Relaxed structures from a DFT study of the aqueous cleavage of the Si-O bond of Si(OH)2F-OSiH3 (a cluster model of SiO2) by water (helped by HF); 3 further explicit waters

They can include metastable forms and fragments. Learned potentials proposed many of the starting structures.

The reactants' complex (2 F, 14 H, 7 O and 2 Si atoms, singlet), relaxed in B3LYP-D4 in a continuum of water:
25
pbc="F F F"
O -0.002 1.228 1.697
Si 1.206 0.158 1.528
O 2.294 0.625 0.428
F 2.023 0.139 2.916
O 0.622 -1.321 1.285
Si 0.379 -2.75 0.505
O 1.829 -0.145 -2.119
F -2.15 -0.808 -0.725
O -0.416 2.916 -0.454
O -2.393 0.153 1.784
O -0.776 0.703 -1.943
H -0.936 0.864 1.795
H 2.164 0.373 -0.522
H 0.511 -2.557 -0.957
H -0.971 -3.25 0.844
H 1.4 -3.72 0.968
H 1.938 -1.102 -2.245
H 2.358 0.27 -2.82
H -1.522 -0.144 -1.26
H -0.267 2.439 0.394
H -1.212 3.45 -0.311
H -3.124 0.788 1.822
H -2.415 -0.219 0.872
H -0.682 1.553 -1.43
H 0.143 0.358 -2.052

The products' complex (2 F, 14 H, 7 O and 2 Si atoms, singlet), relaxed in B3LYP-D4 in a continuum of water:
25
pbc="F F F"
O 1.874 -2.414 -2.129
Si 1.318 -0.94 -1.725
O 1.718 -0.442 -0.23
F 2.149 0.035 -2.697
O -0.041 -1.075 1.644
Si -1.238 -2.18 1.316
O -0.266 -0.857 -2.019
F -0.645 1.157 2.808
O 2.091 2.271 0.237
O -0.462 2.515 0.9
O -1.822 1.075 -0.965
H 2.34 2.713 -0.589
H 1.094 -0.671 0.519
H -2.417 -1.515 0.708
H -0.643 -3.144 0.364
H -1.66 -2.88 2.554
H -0.825 -0.127 -1.644
H -0.56 1.834 1.898
H 1.445 -3.202 -1.764
H -0.274 -0.246 2.149
H 2.083 1.31 0.025
H 0.503 2.49 0.618
H -0.966 2.041 0.187
H -2.24 1.624 -1.649
H -2.56 0.629 -0.515

An intermediate (2 F, 14 H, 7 O and 2 Si atoms, singlet), relaxed in B3LYP-D4 in a continuum of water:
25
pbc="F F F"
O -1.938 -0.85 -0.872
Si -0.767 -1.465 0.175
O -0.419 -0.597 1.582
F -1.997 -2.344 1.036
O 0.492 -0.561 -0.674
Si 1.987 -1.081 -1.153
O 0.034 -2.891 -0.18
F 1.175 2.959 1.051
O 0.149 1.931 -1.055
O 1.64 0.904 2.103
O -2.381 1.814 -1.143
H 0.504 2.413 -0.246
H -0.963 -0.838 2.347
H 2.712 0.136 -1.599
H 2.746 -1.701 -0.041
H 1.914 -2.025 -2.293
H -0.373 -3.686 0.19
H 1.4 2.022 1.577
H -2.816 -1.216 -0.689
H 0.301 0.917 -0.895
H -0.877 2.034 -1.102
H 1.71 0.991 3.068
H 0.851 0.297 1.922
H -2.755 2.013 -2.016
H -2.329 0.824 -1.091

An intermediate (2 F, 14 H, 7 O and 2 Si atoms, singlet), relaxed in B3LYP-D4 in a continuum of water:
25
pbc="F F F"
O -1.816 -1.004 -1.06
Si -0.803 -1.492 0.177
O -0.683 -0.493 1.515
F -1.998 -2.464 0.901
O 0.541 -0.464 -0.599
Si 2.106 -0.97 -0.995
O 0.249 -2.76 -0.031
F 1.151 3.085 1.214
O 0.145 1.933 -1.034
O 1.314 1.015 2.417
O -2.52 1.691 -1.237
H 0.435 2.452 -0.252
H -1.3 -0.705 2.232
H 2.764 0.269 -1.469
H 2.804 -1.479 0.201
H 2.076 -1.967 -2.082
H -0.049 -3.62 0.3
H 1.248 2.199 1.738
H -2.687 -1.429 -1.025
H 0.346 0.589 -0.769
H -0.842 2.027 -1.102
H 2.159 0.567 2.248
H 0.602 0.411 2.062
H -2.878 1.89 -2.116
H -2.364 0.719 -1.234
